Relaxed crystal structures

Si7C (P-43m), relaxed in r2SCAN+rVV10:
{"group": "P-43m", "cell": {"a": 5.164}, "sites": [["Si", "3c", 0, 0.5, 0.5], ["Si", "4e", 0.2248, 0.2248, 0.2248], ["C", "1a", 0, 0, 0]]}

Ir4Si5 (P21/m), relaxed in r2SCAN+rVV10:
{"group": "P2_1/m", "cell": {"a": 5.896, "b": 3.613, "c": 12.353, "beta": 100.13}, "sites": [["Ir", "2e", 0.1041, 0.25, 0.2732], ["Ir", "2e", 0.2166, 0.25, 0.049], ["Ir", "2e", 0.2938, 0.25, 0.7302], ["Ir", "2e", 0.2999, 0.25, 0.5007], ["Si", "2e", 0.029, 0.25, 0.8586], ["Si", "2e", 0.4681, 0.25, 0.2246], ["Si", "2e", 0.494, 0.25, 0.9219], ["Si", "2e", 0.644, 0.25, 0.6373], ["Si", "2e", 0.8915, 0.25, 0.4255]]}

IrSi (Pnma), relaxed in r2SCAN+rVV10:
{"group": "Pnma", "cell": {"a": 5.535, "b": 3.231, "c": 6.269}, "sites": [["Ir", "4c", 0.0019, 0.25, 0.2049], ["Si", "4c", 0.1814, 0.25, 0.5625]]}

AuSi (Cmcm), relaxed in r2SCAN+rVV10:
{"group": "Cmcm", "cell": {"a": 7.39, "b": 9.519, "c": 4.702}, "sites": [["Au", "8g", 0.2228, 0.1697, 0.25], ["Si", "8g", 0.1609, 0.9166, 0.25]]}

AuSi (Pnma), relaxed in r2SCAN+rVV10:
{"group": "Pnma", "cell": {"a": 7.168, "b": 3.911, "c": 5.287}, "sites": [["Au", "4c", -0.0747, 0.25, 0.1671], ["Si", "4c", 0.128, 0.25, 0.5575]]}

PtSi (Pnma), relaxed in r2SCAN+rVV10:
{"group": "Pnma", "cell": {"a": 5.596, "b": 3.602, "c": 5.935}, "sites": [["Pt", "4c", -0.0055, 0.25, 0.1931], ["Si", "4c", 0.1774, 0.25, 0.5826]]}

W3Si4 (I4/mmm), relaxed in r2SCAN+rVV10:
{"group": "I4/mmm", "cell": {"a": 3.177, "c": 18.965}, "sites": [["W", "2a", 0, 0, 0], ["W", "4e", 0, 0, 0.2949], ["Si", "4e", 0, 0, 0.1405], ["Si", "4e", 0, 0, 0.4312]]}

WSi2 (I4/mmm), relaxed in r2SCAN+rVV10:
{"group": "I4/mmm", "cell": {"a": 3.206, "c": 7.795}, "sites": [["W", "2a", 0, 0, 0], ["Si", "4e", 0, 0, 0.3348]]}

ReSi2 (I4/mmm), relaxed in r2SCAN+rVV10:
{"group": "I4/mmm", "cell": {"a": 3.168, "c": 7.764}, "sites": [["Re", "2a", 0, 0, 0], ["Si", "4e", 0, 0, 0.3315]]}
